Relaxed structures from a DFT study of gaseous HONO; name: nitrous acid

They can include metastable forms and fragments. An ion may have rearranged or come apart. Learned potentials proposed many of the starting structures.

The neutral form of the molecule with SMILES ON=O (1 H, 1 N and 2 O atoms, singlet), relaxed in ωB97X-D3(BJ):
4
pbc="F F F"
O -0.767 0.452 0.023
N 0.597 0.548 0.018
O 1.14 -0.495 -0.027
H -0.969 -0.505 -0.014

The cation of the molecule with SMILES ON=O (1 H, 1 N and 2 O atoms, charge +1, doublet), relaxed in ωB97X-D3(BJ):
4
pbc="F F F"
O -0.596 -0.089 0.42
N 0.455 0.061 -0.306
O 1.511 -0.24 -0.031
H -1.37 0.267 -0.084

The anion of the molecule with SMILES ON=O (1 H, 1 N and 2 O atoms, charge -1, doublet), relaxed in ωB97X-D3(BJ):
4
pbc="F F F"
O -0.899 0.444 0.028
N 0.661 0.613 0.017
O 1.168 -0.534 -0.036
H -0.931 -0.522 -0.009
